Relaxed surfaces of Tb3Cu20Sb11 (F-43m)

Miller indices refer to the conventional cell with roughly a = 16.9 Å. A slab's termination, or an adsorbate's site, needn't be the most stable one. Unless it was free, the lattice is the bulk crystal's, which may come from another functional.

A (100) slab (40 Cu, 22 Sb and 6 Tb atoms), relaxed in RPBE with the first 32 atoms held:
68
Lattice="12.1442 0 0 0 12.1442 0 0 0 23.0948" pbc="T T F"
Sb 6.072 3.592 10.326
Sb 3.561 6.072 10.347
Sb 8.583 6.072 10.347
Sb 6.072 8.553 10.326
Cu 4.651 1.35 10.906
Cu 7.493 1.35 10.906
Cu 1.342 4.62 10.889
Cu 10.802 4.62 10.889
Cu 1.342 7.524 10.889
Cu 10.802 7.524 10.889
Cu 4.651 10.794 10.906
Cu 7.493 10.794 10.906
Sb 1.916 1.902 11.271
Sb 10.228 1.902 11.271
Sb 1.916 10.242 11.271
Sb 10.228 10.242 11.271
Cu 3.77 3.747 11.844
Cu 8.375 3.747 11.844
Cu 3.77 8.397 11.844
Cu 8.375 8.397 11.844
Tb 6.072 6.072 12.747
Cu 3.301 0 12.815
Cu 8.843 0 12.815
Cu 0 3.278 12.787
Cu 0 8.866 12.787
Sb 6.072 0 12.865
Cu 6.072 2.771 12.915
Sb 0 6.072 12.865
Cu 2.794 6.072 12.943
Cu 9.35 6.072 12.943
Cu 6.072 9.373 12.915
Tb 0 0 12.983
Sb 4.022 0 7.685
Sb 8.122 0 7.685
Sb 0 3.83 8.148
Sb 0 8.314 8.148
Cu 6.072 1.313 8.79
Tb 3.06 2.98 8.774
Tb 9.084 2.98 8.774
Cu 1.301 6.072 8.822
Cu 10.844 6.072 8.822
Tb 3.06 9.164 8.774
Tb 9.084 9.164 8.774
Cu 6.072 10.831 8.79
Cu 0 1.401 9.352
Cu 0 10.743 9.352
Cu 2.212 0 9.476
Cu 9.932 0 9.476
Cu 2.214 2.186 13.963
Cu 9.93 2.186 13.963
Cu 2.214 9.958 13.963
Cu 9.93 9.958 13.963
Cu 1.462 4.589 14.521
Cu 10.682 4.589 14.521
Cu 1.462 7.555 14.521
Cu 10.682 7.555 14.521
Cu 4.626 1.46 14.55
Cu 7.518 1.46 14.55
Sb 4.114 4.112 14.554
Sb 8.03 4.112 14.554
Sb 4.114 8.032 14.554
Sb 8.03 8.032 14.554
Cu 4.626 10.684 14.55
Cu 7.518 10.684 14.55
Sb 2.561 0 15.497
Sb 9.583 0 15.497
Sb 0 2.52 15.463
Sb 0 9.624 15.463

A (100) slab (40 Cu, 22 Sb and 6 Tb atoms), relaxed in RPBE with the first 36 atoms held:
68
Lattice="12.1442 0 0 0 12.1442 0 0 0 23.0948" pbc="T T F"
Sb 4.022 0 6.435
Sb 8.122 0 6.435
Sb 0 3.83 6.898
Sb 0 8.314 6.898
Cu 6.072 1.313 7.54
Tb 3.06 2.98 7.524
Tb 9.084 2.98 7.524
Tb 3.06 9.164 7.524
Tb 9.084 9.164 7.524
Cu 6.072 10.831 7.54
Cu 1.301 6.072 7.572
Cu 10.844 6.072 7.572
Cu 0 1.401 8.102
Cu 0 10.743 8.102
Cu 2.212 0 8.226
Cu 9.932 0 8.226
Sb 6.072 3.592 9.076
Sb 3.561 6.072 9.097
Sb 8.583 6.072 9.097
Sb 6.072 8.553 9.076
Cu 1.342 4.62 9.639
Cu 10.802 4.62 9.639
Cu 1.342 7.524 9.639
Cu 10.802 7.524 9.639
Cu 4.651 1.35 9.656
Cu 7.493 1.35 9.656
Cu 4.651 10.794 9.656
Cu 7.493 10.794 9.656
Sb 1.916 1.902 10.021
Sb 10.228 1.902 10.021
Sb 1.916 10.242 10.021
Sb 10.228 10.242 10.021
Cu 3.77 3.747 10.594
Cu 8.375 3.747 10.594
Cu 3.77 8.397 10.594
Cu 8.375 8.397 10.594
Tb 6.072 6.072 11.341
Cu 3.143 0 11.504
Sb 6.072 0 11.496
Cu 9.002 0 11.504
Cu 0 3.12 11.505
Sb 0 6.072 11.47
Cu 0 9.024 11.505
Cu 6.072 2.994 11.709
Cu 2.96 6.072 11.696
Cu 9.184 6.072 11.696
Cu 6.072 9.15 11.709
Tb 0 0 12.151
Cu 2.218 2.21 12.752
Cu 9.926 2.21 12.752
Cu 2.218 9.934 12.752
Cu 9.926 9.934 12.752
Cu 4.635 1.467 13.148
Cu 7.509 1.467 13.148
Cu 1.448 4.632 13.149
Cu 10.696 4.632 13.149
Cu 1.448 7.513 13.149
Cu 10.696 7.513 13.149
Cu 4.635 10.677 13.148
Cu 7.509 10.677 13.148
Sb 4.114 4.133 13.331
Sb 8.03 4.133 13.331
Sb 4.114 8.011 13.331
Sb 8.03 8.011 13.331
Sb 2.671 0 14.239
Sb 9.473 0 14.239
Sb 0 2.651 14.233
Sb 0 9.493 14.233

A (100) slab (40 Cu, 22 Sb and 6 Tb atoms), relaxed in RPBE with the first 40 atoms held:
68
Lattice="12.1442 0 0 0 12.1442 0 0 0 23.0948" pbc="T T F"
Sb 2.561 0 6.348
Sb 9.583 0 6.348
Sb 0 2.52 6.382
Sb 0 9.624 6.382
Cu 4.626 1.46 7.295
Cu 7.518 1.46 7.295
Sb 4.114 4.112 7.29
Sb 8.03 4.112 7.29
Cu 1.462 4.589 7.323
Cu 10.682 4.589 7.323
Cu 1.462 7.555 7.323
Cu 10.682 7.555 7.323
Sb 4.114 8.032 7.29
Sb 8.03 8.032 7.29
Cu 4.626 10.684 7.295
Cu 7.518 10.684 7.295
Cu 2.214 2.186 7.882
Cu 9.93 2.186 7.882
Cu 2.214 9.958 7.882
Cu 9.93 9.958 7.882
Tb 0 0 8.862
Cu 6.072 2.771 8.93
Cu 2.794 6.072 8.902
Cu 9.35 6.072 8.902
Cu 6.072 9.373 8.93
Cu 3.301 0 9.029
Sb 6.072 0 8.98
Cu 8.843 0 9.029
Sb 0 6.072 8.98
Cu 0 3.278 9.058
Tb 6.072 6.072 9.098
Cu 0 8.866 9.058
Cu 3.77 3.747 10.001
Cu 8.375 3.747 10.001
Cu 3.77 8.397 10.001
Cu 8.375 8.397 10.001
Sb 1.916 1.902 10.574
Sb 10.228 1.902 10.574
Sb 1.916 10.242 10.574
Sb 10.228 10.242 10.574
Cu 4.577 1.292 10.972
Cu 7.567 1.292 10.972
Cu 1.321 4.556 10.967
Cu 10.823 4.556 10.967
Cu 1.321 7.588 10.967
Cu 10.823 7.588 10.967
Cu 4.577 10.852 10.972
Cu 7.567 10.852 10.972
Sb 6.072 3.497 11.68
Sb 3.555 6.072 11.661
Sb 8.589 6.072 11.661
Sb 6.072 8.647 11.68
Cu 2.245 0 12.357
Cu 9.9 0 12.357
Cu 0 1.372 12.48
Cu 0 10.772 12.48
Cu 1.271 6.072 13.01
Cu 10.874 6.072 13.01
Cu 6.072 1.262 13.084
Tb 3.048 2.963 13.102
Tb 9.097 2.963 13.102
Tb 3.048 9.182 13.102
Tb 9.097 9.182 13.102
Cu 6.072 10.883 13.084
Sb 0 3.806 13.687
Sb 0 8.338 13.687
Sb 3.99 0 14.213
Sb 8.155 0 14.213

A (100) slab with O added as an adsorbate (40 Cu, 1 O, 22 Sb and 6 Tb atoms), relaxed in RPBE with the first 40 atoms held:
69
Lattice="12.1442 0 0 0 12.1442 0 0 0 23.0948" pbc="T T F"
Sb 2.561 0 6.348
Sb 9.583 0 6.348
Sb 0 2.52 6.382
Sb 0 9.624 6.382
Cu 4.626 1.46 7.295
Cu 7.518 1.46 7.295
Sb 4.114 4.112 7.29
Sb 8.03 4.112 7.29
Cu 1.462 4.589 7.323
Cu 10.682 4.589 7.323
Cu 1.462 7.555 7.323
Cu 10.682 7.555 7.323
Sb 4.114 8.032 7.29
Sb 8.03 8.032 7.29
Cu 4.626 10.684 7.295
Cu 7.518 10.684 7.295
Cu 2.214 2.186 7.882
Cu 9.93 2.186 7.882
Cu 2.214 9.958 7.882
Cu 9.93 9.958 7.882
Tb 0 0 8.862
Cu 6.072 2.771 8.93
Cu 2.794 6.072 8.902
Cu 9.35 6.072 8.902
Cu 6.072 9.373 8.93
Cu 3.301 0 9.029
Sb 6.072 0 8.98
Cu 8.843 0 9.029
Sb 0 6.072 8.98
Cu 0 3.278 9.058
Tb 6.072 6.072 9.098
Cu 0 8.866 9.058
Cu 3.77 3.747 10.001
Cu 8.375 3.747 10.001
Cu 3.77 8.397 10.001
Cu 8.375 8.397 10.001
Sb 1.916 1.902 10.574
Sb 10.228 1.902 10.574
Sb 1.916 10.242 10.574
Sb 10.228 10.242 10.574
Cu 1.375 4.655 10.807
Cu 10.769 4.655 10.807
Cu 4.608 10.807 10.891
Cu 7.537 10.807 10.891
Cu 1.347 7.639 11.046
Cu 10.797 7.639 11.046
Cu 4.679 1.347 11.074
Cu 7.465 1.347 11.074
Sb 6.072 8.591 11.44
Sb 6.072 3.716 11.561
Sb 3.52 6.094 11.634
Sb 8.624 6.094 11.634
Cu 0 0.09 11.775
Cu 0 2.858 12.105
Cu 2.727 12.114 12.213
Cu 9.417 12.114 12.213
Cu 6.072 11.839 12.661
Cu 1.247 5.968 13.026
Cu 10.897 5.968 13.026
Tb 2.933 3.201 13.099
Tb 9.211 3.201 13.099
Sb 0 8.309 13.27
Cu 6.072 2.004 13.458
Tb 4.287 9.622 13.748
Tb 7.857 9.622 13.748
Sb 4.011 0.55 14.355
Sb 8.133 0.55 14.355
Sb 0 4.045 14.371
O 6.072 9.31 14.73

A (100) slab with O added as an adsorbate (40 Cu, 1 O, 22 Sb and 6 Tb atoms), relaxed in RPBE with the first 40 atoms held:
69
Lattice="12.1442 0 0 0 12.1442 0 0 0 23.0948" pbc="T T F"
Sb 2.561 0 6.348
Sb 9.583 0 6.348
Sb 0 2.52 6.382
Sb 0 9.624 6.382
Cu 4.626 1.46 7.295
Cu 7.518 1.46 7.295
Sb 4.114 4.112 7.29
Sb 8.03 4.112 7.29
Cu 1.462 4.589 7.323
Cu 10.682 4.589 7.323
Cu 1.462 7.555 7.323
Cu 10.682 7.555 7.323
Sb 4.114 8.032 7.29
Sb 8.03 8.032 7.29
Cu 4.626 10.684 7.295
Cu 7.518 10.684 7.295
Cu 2.214 2.186 7.882
Cu 9.93 2.186 7.882
Cu 2.214 9.958 7.882
Cu 9.93 9.958 7.882
Tb 0 0 8.862
Cu 6.072 2.771 8.93
Cu 2.794 6.072 8.902
Cu 9.35 6.072 8.902
Cu 6.072 9.373 8.93
Cu 3.301 0 9.029
Sb 6.072 0 8.98
Cu 8.843 0 9.029
Sb 0 6.072 8.98
Cu 0 3.278 9.058
Tb 6.072 6.072 9.098
Cu 0 8.866 9.058
Cu 3.77 3.747 10.001
Cu 8.375 3.747 10.001
Cu 3.77 8.397 10.001
Cu 8.375 8.397 10.001
Sb 1.916 1.902 10.574
Sb 10.228 1.902 10.574
Sb 1.916 10.242 10.574
Sb 10.228 10.242 10.574
Cu 7.585 1.398 10.797
Cu 1.336 4.603 10.848
Cu 4.511 1.344 10.975
Cu 10.887 7.539 11.042
Cu 1.323 7.62 11.011
Cu 10.884 4.535 11.062
Cu 4.657 10.866 11.091
Cu 7.51 10.968 11.256
Sb 6.148 8.596 11.55
Sb 8.595 6.023 11.608
Sb 6.08 3.44 11.713
Sb 3.471 6.063 11.664
Cu 12.11 2.261 12.344
Cu 12.123 9.829 12.318
Cu 1.18 12.126 12.4
Cu 10.637 12.12 12.505
Cu 6.194 0.776 12.761
Cu 1.107 5.993 12.985
Tb 9.107 2.931 13.118
Tb 2.859 3.203 13.093
Tb 9.128 9 13.105
Cu 10.711 6.011 13.156
Sb 3.717 0.17 13.414
Tb 3.244 9.092 13.408
Cu 5.99 10.51 13.622
Sb 8.342 11.989 13.903
Sb 12.021 3.954 14.245
Sb 12.035 8.074 14.157
O 4.864 9.214 14.551

A (100) slab (40 Cu, 22 Sb and 6 Tb atoms), relaxed in RPBE with the first 40 atoms held:
68
Lattice="12.1442 0 0 0 12.1442 0 0 0 23.0948" pbc="T T F"
Sb 2.561 0 6.348
Sb 9.583 0 6.348
Sb 0 2.52 6.382
Sb 0 9.624 6.382
Cu 4.626 1.46 7.295
Cu 7.518 1.46 7.295
Sb 4.114 4.112 7.29
Sb 8.03 4.112 7.29
Cu 1.462 4.589 7.323
Cu 10.682 4.589 7.323
Cu 1.462 7.555 7.323
Cu 10.682 7.555 7.323
Sb 4.114 8.032 7.29
Sb 8.03 8.032 7.29
Cu 4.626 10.684 7.295
Cu 7.518 10.684 7.295
Cu 2.214 2.186 7.882
Cu 9.93 2.186 7.882
Cu 2.214 9.958 7.882
Cu 9.93 9.958 7.882
Tb 0 0 8.862
Cu 6.072 2.771 8.93
Cu 2.794 6.072 8.902
Cu 9.35 6.072 8.902
Cu 6.072 9.373 8.93
Cu 3.301 0 9.029
Sb 6.072 0 8.98
Cu 8.843 0 9.029
Sb 0 6.072 8.98
Cu 0 3.278 9.058
Tb 6.072 6.072 9.098
Cu 0 8.866 9.058
Cu 3.77 3.747 10.001
Cu 8.375 3.747 10.001
Cu 3.77 8.397 10.001
Cu 8.375 8.397 10.001
Sb 1.916 1.902 10.574
Sb 10.228 1.902 10.574
Sb 1.916 10.242 10.574
Sb 10.228 10.242 10.574
Cu 1.357 4.626 10.893
Cu 10.787 4.626 10.893
Cu 4.628 10.849 10.935
Cu 7.516 10.849 10.935
Cu 4.622 1.32 11.007
Cu 7.522 1.32 11.007
Cu 1.315 7.586 11.033
Cu 10.829 7.586 11.033
Sb 6.072 3.523 11.698
Sb 3.539 6.059 11.665
Sb 8.605 6.059 11.665
Sb 6.072 8.668 11.69
Cu 0 0.06 11.802
Cu 0 2.728 12.163
Cu 2.601 12.136 12.194
Cu 9.544 12.136 12.194
Tb 2.976 3.007 13.147
Tb 9.168 3.007 13.147
Cu 1.265 5.963 13.082
Cu 10.879 5.963 13.082
Tb 3.12 9.21 13.087
Tb 9.024 9.21 13.087
Cu 6.072 10.941 13.106
Cu 6.072 1.322 13.174
Sb 0 8.315 13.437
Sb 3.984 0.031 14.293
Sb 8.16 0.031 14.293
Sb 0 3.98 14.361

A (100) slab with CO added as an adsorbate (1 C, 40 Cu, 1 O, 22 Sb and 6 Tb atoms), relaxed in RPBE with the first 36 atoms held:
70
Lattice="12.1442 0 0 0 12.1442 0 0 0 23.0948" pbc="T T F"
Sb 4.022 0 6.435
Sb 8.122 0 6.435
Sb 0 3.83 6.898
Sb 0 8.314 6.898
Cu 6.072 1.313 7.54
Tb 3.06 2.98 7.524
Tb 9.084 2.98 7.524
Tb 3.06 9.164 7.524
Tb 9.084 9.164 7.524
Cu 6.072 10.831 7.54
Cu 1.301 6.072 7.572
Cu 10.844 6.072 7.572
Cu 0 1.401 8.102
Cu 0 10.743 8.102
Cu 2.212 0 8.226
Cu 9.932 0 8.226
Sb 6.072 3.592 9.076
Sb 3.561 6.072 9.097
Sb 8.583 6.072 9.097
Sb 6.072 8.553 9.076
Cu 1.342 4.62 9.639
Cu 10.802 4.62 9.639
Cu 1.342 7.524 9.639
Cu 10.802 7.524 9.639
Cu 4.651 1.35 9.656
Cu 7.493 1.35 9.656
Cu 4.651 10.794 9.656
Cu 7.493 10.794 9.656
Sb 1.916 1.902 10.021
Sb 10.228 1.902 10.021
Sb 1.916 10.242 10.021
Sb 10.228 10.242 10.021
Cu 3.77 3.747 10.594
Cu 8.375 3.747 10.594
Cu 3.77 8.397 10.594
Cu 8.375 8.397 10.594
Tb 6.072 6.107 11.338
Cu 0 3.125 11.499
Sb 0 6.083 11.475
Cu 0 9.045 11.501
Cu 3.19 12.111 11.534
Sb 6.072 12.101 11.496
Cu 8.954 12.111 11.534
Cu 6.072 3.036 11.703
Cu 2.945 6.065 11.688
Cu 9.199 6.065 11.688
Cu 6.072 9.237 11.695
Tb 0 0.003 12.112
Cu 2.222 2.218 12.729
Cu 9.922 2.218 12.729
Cu 2.308 9.961 12.772
Cu 9.836 9.961 12.772
Cu 4.64 1.492 13.103
Cu 7.505 1.492 13.103
Cu 1.453 7.556 13.129
Cu 10.691 7.556 13.129
Cu 1.439 4.634 13.155
Cu 10.705 4.634 13.155
Sb 4.108 4.149 13.332
Sb 8.036 4.149 13.332
Sb 4.117 7.991 13.3
Sb 8.027 7.991 13.3
Cu 4.768 10.711 13.504
Cu 7.376 10.711 13.505
Sb 0 2.652 14.223
Sb 0 9.545 14.199
Sb 2.655 0.041 14.252
Sb 9.489 0.041 14.252
C 6.072 10.672 15.051
O 6.072 10.559 16.21

A (100) slab with CO added as an adsorbate (1 C, 40 Cu, 1 O, 22 Sb and 6 Tb atoms), relaxed in RPBE with the first 40 atoms held:
70
Lattice="12.1442 0 0 0 12.1442 0 0 0 23.0948" pbc="T T F"
Sb 2.561 0 6.348
Sb 9.583 0 6.348
Sb 0 2.52 6.382
Sb 0 9.624 6.382
Cu 4.626 1.46 7.295
Cu 7.518 1.46 7.295
Sb 4.114 4.112 7.29
Sb 8.03 4.112 7.29
Cu 1.462 4.589 7.323
Cu 10.682 4.589 7.323
Cu 1.462 7.555 7.323
Cu 10.682 7.555 7.323
Sb 4.114 8.032 7.29
Sb 8.03 8.032 7.29
Cu 4.626 10.684 7.295
Cu 7.518 10.684 7.295
Cu 2.214 2.186 7.882
Cu 9.93 2.186 7.882
Cu 2.214 9.958 7.882
Cu 9.93 9.958 7.882
Tb 0 0 8.862
Cu 6.072 2.771 8.93
Cu 2.794 6.072 8.902
Cu 9.35 6.072 8.902
Cu 6.072 9.373 8.93
Cu 3.301 0 9.029
Sb 6.072 0 8.98
Cu 8.843 0 9.029
Sb 0 6.072 8.98
Cu 0 3.278 9.058
Tb 6.072 6.072 9.098
Cu 0 8.866 9.058
Cu 3.77 3.747 10.001
Cu 8.375 3.747 10.001
Cu 3.77 8.397 10.001
Cu 8.375 8.397 10.001
Sb 1.916 1.902 10.574
Sb 10.228 1.902 10.574
Sb 1.916 10.242 10.574
Sb 10.228 10.242 10.574
Cu 4.568 1.319 10.983
Cu 7.58 1.32 10.963
Cu 1.296 4.574 10.955
Cu 10.838 4.57 10.959
Cu 1.293 7.585 10.981
Cu 10.846 7.574 10.988
Cu 4.55 10.834 10.995
Cu 7.58 10.836 10.963
Sb 6.073 3.562 11.671
Sb 3.483 6.075 11.666
Sb 8.638 6.072 11.661
Sb 6.073 8.599 11.67
Cu 12.143 2.257 12.343
Cu 12.143 9.9 12.343
Cu 1.347 0.002 12.483
Cu 10.773 0.004 12.489
Cu 6.108 1.287 13.029
Cu 6.095 10.886 13.02
Tb 9.181 3.049 13.102
Tb 2.951 3.084 13.095
Cu 10.856 6.043 13.08
Cu 1.239 6.06 13.067
Tb 9.157 9.101 13.094
Tb 2.972 9.089 13.16
Sb 3.816 0.031 13.619
Sb 8.352 0.004 13.717
Sb 12.133 3.984 14.222
Sb 12.108 8.14 14.183
C 3.115 9.358 15.676
O 3.166 9.495 16.817

A (100) slab with CO added as an adsorbate (1 C, 40 Cu, 1 O, 22 Sb and 6 Tb atoms), relaxed in RPBE with the first 36 atoms held:
70
Lattice="12.1442 0 0 0 12.1442 0 0 0 23.0948" pbc="T T F"
Sb 4.022 0 6.435
Sb 8.122 0 6.435
Sb 0 3.83 6.898
Sb 0 8.314 6.898
Cu 6.072 1.313 7.54
Tb 3.06 2.98 7.524
Tb 9.084 2.98 7.524
Tb 3.06 9.164 7.524
Tb 9.084 9.164 7.524
Cu 6.072 10.831 7.54
Cu 1.301 6.072 7.572
Cu 10.844 6.072 7.572
Cu 0 1.401 8.102
Cu 0 10.743 8.102
Cu 2.212 0 8.226
Cu 9.932 0 8.226
Sb 6.072 3.592 9.076
Sb 3.561 6.072 9.097
Sb 8.583 6.072 9.097
Sb 6.072 8.553 9.076
Cu 1.342 4.62 9.639
Cu 10.802 4.62 9.639
Cu 1.342 7.524 9.639
Cu 10.802 7.524 9.639
Cu 4.651 1.35 9.656
Cu 7.493 1.35 9.656
Cu 4.651 10.794 9.656
Cu 7.493 10.794 9.656
Sb 1.916 1.902 10.021
Sb 10.228 1.902 10.021
Sb 1.916 10.242 10.021
Sb 10.228 10.242 10.021
Cu 3.77 3.747 10.594
Cu 8.375 3.747 10.594
Cu 3.77 8.397 10.594
Cu 8.375 8.397 10.594
Tb 6.069 6.095 11.342
Cu 3.136 -0.001 11.498
Cu 12.142 3.141 11.502
Sb 12.139 6.079 11.472
Cu 12.119 9.039 11.506
Sb 6.1 12.118 11.518
Cu 8.933 12.085 11.557
Cu 6.071 3.019 11.709
Cu 2.957 6.083 11.698
Cu 9.198 6.061 11.681
Cu 6.116 9.212 11.712
Tb 12.139 0.009 12.073
Cu 2.206 2.225 12.737
Cu 9.934 2.232 12.711
Cu 9.784 9.944 12.79
Cu 2.185 9.953 12.757
Cu 4.616 1.476 13.098
Cu 7.534 1.503 13.118
Cu 1.428 7.537 13.141
Cu 10.681 7.539 13.143
Cu 4.589 10.684 13.142
Cu 1.447 4.644 13.15
Cu 10.703 4.647 13.173
Sb 4.109 4.136 13.333
Sb 8.033 4.15 13.335
Sb 4.097 8.025 13.317
Sb 8.013 7.963 13.296
Cu 7.325 10.722 13.561
Sb 2.635 0.026 14.23
Sb 9.565 0.063 14.235
Sb 12.143 2.651 14.224
Sb 12.096 9.538 14.212
C 6.591 10.678 15.3
O 6.306 10.628 16.414

A (100) slab (40 Cu, 22 Sb and 6 Tb atoms), relaxed in RPBE with the first 40 atoms held:
68
Lattice="12.1442 0 0 0 12.1442 0 0 0 23.0948" pbc="T T F"
Sb 2.561 0 6.348
Sb 9.583 0 6.348
Sb 0 2.52 6.382
Sb 0 9.624 6.382
Cu 4.626 1.46 7.295
Cu 7.518 1.46 7.295
Sb 4.114 4.112 7.29
Sb 8.03 4.112 7.29
Cu 1.462 4.589 7.323
Cu 10.682 4.589 7.323
Cu 1.462 7.555 7.323
Cu 10.682 7.555 7.323
Sb 4.114 8.032 7.29
Sb 8.03 8.032 7.29
Cu 4.626 10.684 7.295
Cu 7.518 10.684 7.295
Cu 2.214 2.186 7.882
Cu 9.93 2.186 7.882
Cu 2.214 9.958 7.882
Cu 9.93 9.958 7.882
Tb 0 0 8.862
Cu 6.072 2.771 8.93
Cu 2.794 6.072 8.902
Cu 9.35 6.072 8.902
Cu 6.072 9.373 8.93
Cu 3.301 0 9.029
Sb 6.072 0 8.98
Cu 8.843 0 9.029
Sb 0 6.072 8.98
Cu 0 3.278 9.058
Tb 6.072 6.072 9.098
Cu 0 8.866 9.058
Cu 3.77 3.747 10.001
Cu 8.375 3.747 10.001
Cu 3.77 8.397 10.001
Cu 8.375 8.397 10.001
Sb 1.916 1.902 10.574
Sb 10.228 1.902 10.574
Sb 1.916 10.242 10.574
Sb 10.228 10.242 10.574
Cu 4.563 1.313 10.986
Cu 7.579 1.317 10.971
Cu 1.301 4.57 10.966
Cu 10.843 4.571 10.97
Cu 1.301 7.578 10.977
Cu 10.847 7.576 10.981
Cu 4.56 10.831 10.985
Cu 7.581 10.829 10.97
Sb 6.072 3.557 11.672
Sb 3.494 6.073 11.669
Sb 8.645 6.073 11.665
Sb 6.072 8.592 11.675
Cu -0.001 2.253 12.342
Cu 0 9.898 12.344
Cu 1.365 0.001 12.485
Cu 10.764 0.001 12.487
Cu 6.085 1.275 13.027
Cu 6.085 10.88 13.022
Tb 2.959 3.057 13.101
Tb 9.178 3.05 13.102
Cu 1.255 6.066 13.074
Cu 10.872 6.064 13.082
Tb 2.965 9.093 13.101
Tb 9.17 9.098 13.101
Sb 3.81 0.004 13.679
Sb 8.342 0.003 13.715
Sb 12.14 3.987 14.211
Sb 12.138 8.151 14.2

A (100) slab with O added as an adsorbate (40 Cu, 1 O, 22 Sb and 6 Tb atoms), relaxed in RPBE with the first 40 atoms held:
69
Lattice="12.1442 0 0 0 12.1442 0 0 0 23.0948" pbc="T T F"
Sb 2.561 0 6.348
Sb 9.583 0 6.348
Sb 0 2.52 6.382
Sb 0 9.624 6.382
Cu 4.626 1.46 7.295
Cu 7.518 1.46 7.295
Sb 4.114 4.112 7.29
Sb 8.03 4.112 7.29
Cu 1.462 4.589 7.323
Cu 10.682 4.589 7.323
Cu 1.462 7.555 7.323
Cu 10.682 7.555 7.323
Sb 4.114 8.032 7.29
Sb 8.03 8.032 7.29
Cu 4.626 10.684 7.295
Cu 7.518 10.684 7.295
Cu 2.214 2.186 7.882
Cu 9.93 2.186 7.882
Cu 2.214 9.958 7.882
Cu 9.93 9.958 7.882
Tb 0 0 8.862
Cu 6.072 2.771 8.93
Cu 2.794 6.072 8.902
Cu 9.35 6.072 8.902
Cu 6.072 9.373 8.93
Cu 3.301 0 9.029
Sb 6.072 0 8.98
Cu 8.843 0 9.029
Sb 0 6.072 8.98
Cu 0 3.278 9.058
Tb 6.072 6.072 9.098
Cu 0 8.866 9.058
Cu 3.77 3.747 10.001
Cu 8.375 3.747 10.001
Cu 3.77 8.397 10.001
Cu 8.375 8.397 10.001
Sb 1.916 1.902 10.574
Sb 10.228 1.902 10.574
Sb 1.916 10.242 10.574
Sb 10.228 10.242 10.574
Cu 1.417 7.586 10.769
Cu 7.52 10.784 10.809
Cu 7.508 1.317 10.876
Cu 10.685 7.496 10.873
Cu 4.584 1.296 10.966
Cu 1.304 4.565 11.01
Cu 4.524 10.804 11.026
Cu 10.772 4.633 11.091
Sb 8.384 6.09 11.523
Sb 6.09 3.544 11.607
Sb 3.402 6.095 11.639
Sb 6.058 8.635 11.621
Cu 12.127 11.989 11.789
Cu 9.383 0.001 12.179
Cu 0.034 2.551 12.247
Cu 0.017 9.214 12.205
Cu 0.157 6.3 12.439
Cu 6.214 10.941 12.991
Cu 6.151 1.318 13.074
Tb 8.966 2.951 13.108
Tb 8.939 9.195 13.109
Tb 3.228 3.11 13.216
Sb 3.866 12.133 13.285
Cu 10.059 6.146 13.43
Sb 11.694 4.169 14.165
Sb 8.096 0.047 14.383
Tb 2.04 6.113 14.525
Sb 11.525 8.117 14.453
O 3.115 4.423 14.843

A (100) slab with O added as an adsorbate (40 Cu, 1 O, 22 Sb and 6 Tb atoms), relaxed in RPBE with the first 40 atoms held:
69
Lattice="12.1442 0 0 0 12.1442 0 0 0 23.0948" pbc="T T F"
Sb 2.561 0 6.348
Sb 9.583 0 6.348
Sb 0 2.52 6.382
Sb 0 9.624 6.382
Cu 4.626 1.46 7.295
Cu 7.518 1.46 7.295
Sb 4.114 4.112 7.29
Sb 8.03 4.112 7.29
Cu 1.462 4.589 7.323
Cu 10.682 4.589 7.323
Cu 1.462 7.555 7.323
Cu 10.682 7.555 7.323
Sb 4.114 8.032 7.29
Sb 8.03 8.032 7.29
Cu 4.626 10.684 7.295
Cu 7.518 10.684 7.295
Cu 2.214 2.186 7.882
Cu 9.93 2.186 7.882
Cu 2.214 9.958 7.882
Cu 9.93 9.958 7.882
Tb 0 0 8.862
Cu 6.072 2.771 8.93
Cu 2.794 6.072 8.902
Cu 9.35 6.072 8.902
Cu 6.072 9.373 8.93
Cu 3.301 0 9.029
Sb 6.072 0 8.98
Cu 8.843 0 9.029
Sb 0 6.072 8.98
Cu 0 3.278 9.058
Tb 6.072 6.072 9.098
Cu 0 8.866 9.058
Cu 3.77 3.747 10.001
Cu 8.375 3.747 10.001
Cu 3.77 8.397 10.001
Cu 8.375 8.397 10.001
Sb 1.916 1.902 10.574
Sb 10.228 1.902 10.574
Sb 1.916 10.242 10.574
Sb 10.228 10.242 10.574
Cu 7.491 1.431 10.675
Cu 1.462 7.49 10.651
Cu 10.664 7.468 10.743
Cu 7.466 10.694 10.771
Cu 10.773 4.63 10.968
Cu 4.639 10.78 10.978
Cu 4.49 1.25 11.136
Cu 1.259 4.479 11.127
Sb 6.021 3.444 11.643
Sb 3.457 6.015 11.629
Sb 8.488 6.086 11.62
Sb 6.091 8.493 11.63
Cu 8.99 0.02 12.116
Cu 0.019 8.976 12.073
Cu 6.357 1.045 12.906
Cu 1.056 6.35 12.885
Tb 8.875 2.987 13.014
Tb 2.986 8.866 13.008
Cu 10.672 6.424 13.074
Cu 6.427 10.663 13.103
Tb 9.228 9.222 13.164
Sb 11.839 4.094 13.46
Sb 4.093 11.832 13.469
Tb 1.613 1.611 13.601
Cu 10.55 0.256 14.024
Cu 0.288 10.55 13.971
O 0.28 0.274 14.354
Sb 12.122 8.096 14.581
Sb 8.092 12.11 14.616
